Relaxed structures: CuCdAlTe3

In CuCdAlTe3, one Cu atom in 6 was replaced by Mn, Hg or Pb. All runs used one cell of 36 atoms, in which the atoms and the lattice relaxed.

Mn substituting for Cu in CuCdAlTe3 (Cm), 1 in 6, spin-polarized, relaxed in r2SCAN:
36
Lattice="4.6115 -6.6883 5.6237 -4.6115 -6.6883 -5.6237 5.3126 0 -11.2315" pbc="T T T"
Mn 0.711 -6.688 -16.832
Te 2.11 -6.688 -14.486
Cu 5.302 -8.88 -11.212
Cu 5.302 -4.497 -11.212
Te 2.782 -8.909 -10.531
Te 2.782 -4.467 -10.531
Al 2.016 -11.102 -9.171
Al 2.029 -6.688 -9.189
Al 2.016 -2.275 -9.171
Te 6.673 -8.927 -9
Te -0.597 -6.688 -9.021
Te 6.673 -4.45 -9
Cd 5.887 -6.688 -7.463
Cd -1.27 -8.912 -7.418
Cd -1.27 -4.465 -7.418
Cd 5.898 -11.086 -7.349
Cd 5.898 -2.29 -7.349
Te 3.142 -11.145 -6.821
Te 3.15 -6.688 -6.833
Te 3.142 -2.232 -6.821
Cu 2.656 -8.913 -5.62
Cu 2.656 -4.464 -5.62
Te 0.128 -8.902 -4.924
Te 7.262 -6.688 -4.898
Te 0.128 -4.475 -4.924
Al -0.631 -11.144 -3.633
Al -0.574 -6.688 -3.581
Al -0.631 -2.232 -3.633
Te 4.007 -8.915 -3.381
Te 4.007 -4.461 -3.381
Cd 3.295 -6.688 -1.775
Te 0.537 -11.058 -1.279
Te 0.537 -2.319 -1.279
Te 0.527 -6.688 -1.216
Cu 7.264 -6.688 0
Te 4.741 -6.688 0.704

Mn substituting for Cu in CuCdAlTe3 (Cm), 1 in 6, spin-polarized, relaxed in PBEsol:
36
Lattice="4.5713 -6.576 5.5799 -4.5713 -6.576 -5.5799 5.2993 0 -11.1712" pbc="T T T"
Mn 0.732 -6.576 -16.719
Te 2.106 -6.576 -14.442
Cu 5.29 -8.739 -11.155
Cu 5.29 -4.413 -11.155
Te 2.803 -8.764 -10.493
Te 2.803 -4.388 -10.493
Al 2.009 -10.933 -9.108
Al 2.022 -6.576 -9.121
Al 2.009 -2.219 -9.108
Te 6.627 -8.777 -8.962
Te -0.595 -6.576 -8.969
Te 6.627 -4.375 -8.962
Cd -1.286 -8.763 -7.363
Cd 5.882 -6.576 -7.408
Cd -1.286 -4.389 -7.363
Cd 5.884 -10.922 -7.326
Cd 5.884 -2.23 -7.326
Te 3.154 -10.96 -6.772
Te 3.163 -6.576 -6.78
Te 3.154 -2.192 -6.772
Cu 2.648 -8.764 -5.59
Cu 2.648 -4.387 -5.59
Te 0.157 -8.761 -4.923
Te 7.287 -6.576 -4.913
Te 0.157 -4.391 -4.923
Al -0.627 -10.957 -3.584
Al -0.571 -6.576 -3.552
Al -0.627 -2.195 -3.584
Te 3.966 -8.768 -3.377
Te 3.966 -4.384 -3.377
Cd 3.273 -6.576 -1.768
Te 0.527 -10.896 -1.234
Te 0.536 -6.576 -1.194
Te 0.527 -2.256 -1.234
Cu 7.216 -6.576 -0.009
Te 4.73 -6.576 0.668

Hg substituting for Cu in CuCdAlTe3 (Cm), 1 in 6, relaxed in r2SCAN:
36
Lattice="4.613 -6.6994 5.6254 -4.613 -6.6994 -5.6254 5.359 0 -11.2715" pbc="T T T"
Te 2.177 -6.699 -14.466
Cu 5.32 -8.849 -11.204
Cu 5.32 -4.55 -11.204
Te 2.801 -8.928 -10.547
Te 2.801 -4.471 -10.547
Al 2.038 -11.136 -9.188
Al 2.045 -6.699 -9.207
Al 2.038 -2.262 -9.188
Te 6.713 -8.934 -9.007
Te -0.585 -6.699 -9.044
Te 6.713 -4.465 -9.007
Cd -1.23 -8.938 -7.458
Cd 5.916 -6.699 -7.451
Cd -1.23 -4.461 -7.458
Cd 5.921 -11.11 -7.377
Cd 5.921 -2.289 -7.377
Te 3.165 -6.699 -6.851
Te 3.161 -11.163 -6.835
Te 3.161 -2.236 -6.835
Hg -4.496 -6.699 -5.781
Cu 2.671 -8.926 -5.64
Cu 2.671 -4.473 -5.64
Te 0.138 -8.907 -4.949
Te 7.292 -6.699 -4.907
Te 0.138 -4.492 -4.949
Al -0.644 -11.139 -3.665
Al -0.644 -2.26 -3.665
Al -0.575 -6.699 -3.566
Te 4.032 -8.916 -3.404
Te 4.032 -4.483 -3.404
Cd 3.322 -6.699 -1.778
Te 0.582 -10.92 -1.342
Te 0.582 -2.479 -1.342
Te 0.552 -6.699 -1.21
Cu 7.278 -6.699 -0.024
Te 4.76 -6.699 0.712

Hg substituting for Cu in CuCdAlTe3 (Cm), 1 in 6, relaxed in PBEsol:
36
Lattice="4.5739 -6.6463 5.5831 -4.5739 -6.6463 -5.5831 5.3071 0 -11.1813" pbc="T T T"
Te 2.138 -6.646 -14.337
Cu 5.272 -8.784 -11.122
Cu 5.272 -4.508 -11.122
Te 2.786 -8.857 -10.48
Te 2.786 -4.436 -10.48
Al 2.015 -11.044 -9.108
Al 2.022 -6.646 -9.13
Al 2.015 -2.249 -9.108
Te -0.605 -6.646 -8.981
Te 6.627 -8.863 -8.944
Te 6.627 -4.43 -8.944
Cd -1.222 -8.866 -7.401
Cd 5.866 -6.646 -7.398
Cd -1.222 -4.427 -7.401
Cd 5.871 -11.015 -7.316
Cd 5.871 -2.277 -7.316
Te 3.138 -11.074 -6.757
Te 3.143 -6.646 -6.775
Te 3.138 -2.219 -6.757
Hg -4.468 -6.646 -5.7
Cu 2.646 -8.854 -5.597
Cu 2.646 -4.438 -5.597
Te 0.149 -8.838 -4.928
Te 7.22 -6.646 -4.88
Te 0.149 -4.454 -4.928
Al -0.639 -11.056 -3.637
Al -0.639 -2.237 -3.637
Al -0.566 -6.646 -3.541
Te 3.972 -8.846 -3.383
Te 3.972 -4.447 -3.383
Cd 3.294 -6.646 -1.768
Te 0.581 -10.84 -1.316
Te 0.581 -2.452 -1.316
Te 0.554 -6.646 -1.183
Cu 7.217 -6.646 -0.022
Te 4.733 -6.646 0.683

Pb substituting for Cu in CuCdAlTe3 (Cm), 1 in 6, relaxed in r2SCAN:
36
Lattice="4.6381 -6.7581 5.6797 -4.6381 -6.7581 -5.6797 5.3155 0 -11.3211" pbc="T T T"
Te 2.247 -6.758 -14.207
Cu 5.286 -8.891 -11.249
Cu 5.286 -4.625 -11.249
Te 2.774 -9.017 -10.566
Te 2.774 -4.499 -10.566
Al 2.009 -6.758 -9.26
Al 1.992 -11.214 -9.22
Al 1.992 -2.302 -9.22
Te 6.685 -9.036 -9.058
Te -0.624 -6.758 -9.135
Te 6.685 -4.481 -9.058
Cd -1.276 -9.007 -7.557
Cd 5.87 -6.758 -7.576
Cd -1.276 -4.509 -7.557
Cd 5.891 -11.126 -7.316
Cd 5.891 -2.39 -7.316
Te 3.115 -11.26 -6.86
Te 3.133 -6.758 -6.899
Te 3.115 -2.256 -6.86
Cu 2.635 -8.994 -5.675
Pb -4.499 -6.758 -5.65
Cu 2.635 -4.522 -5.675
Te 0.08 -8.939 -5.036
Te 0.08 -4.577 -5.036
Te 7.097 -6.758 -4.908
Al -0.646 -11.198 -3.765
Al -0.646 -2.319 -3.765
Al -0.526 -6.758 -3.545
Te 4.013 -9.002 -3.424
Te 4.013 -4.514 -3.424
Cd 3.376 -6.758 -1.788
Te 0.575 -10.875 -1.478
Te 0.575 -2.641 -1.478
Te 0.621 -6.758 -1.198
Cu 7.275 -6.758 -0.002
Te 4.757 -6.758 0.731

Pb substituting for Cu in CuCdAlTe3 (Cm), 1 in 6, relaxed in PBEsol:
36
Lattice="4.6002 -6.7113 5.6214 -4.6002 -6.7113 -5.6214 5.2688 0 -11.2022" pbc="T T T"
Te 2.214 -6.711 -14.066
Cu 5.236 -8.826 -11.126
Cu 5.236 -4.596 -11.126
Te 2.758 -8.949 -10.474
Te 2.758 -4.474 -10.474
Al 1.987 -6.711 -9.161
Al 1.973 -11.13 -9.121
Al 1.973 -2.293 -9.121
Te 6.609 -8.97 -8.963
Te -0.643 -6.711 -9.046
Te 6.609 -4.452 -8.963
Cd -1.265 -8.942 -7.477
Cd 5.823 -6.711 -7.492
Cd -1.265 -4.481 -7.477
Cd 5.838 -11.053 -7.249
Cd 5.838 -2.369 -7.249
Te 3.092 -11.181 -6.762
Te 3.111 -6.711 -6.802
Te 3.092 -2.242 -6.762
Cu 2.619 -8.931 -5.612
Pb -4.472 -6.711 -5.603
Cu 2.619 -4.492 -5.612
Te 0.1 -8.883 -4.998
Te 0.1 -4.54 -4.998
Te 7.026 -6.711 -4.862
Al -0.641 -11.123 -3.727
Al -0.641 -2.299 -3.727
Al -0.514 -6.711 -3.517
Te 3.959 -8.94 -3.39
Te 3.959 -4.483 -3.39
Cd 3.347 -6.711 -1.772
Te 0.58 -10.783 -1.445
Te 0.58 -2.639 -1.445
Te 0.617 -6.711 -1.166
Cu 7.216 -6.711 -0.003
Te 4.732 -6.711 0.708
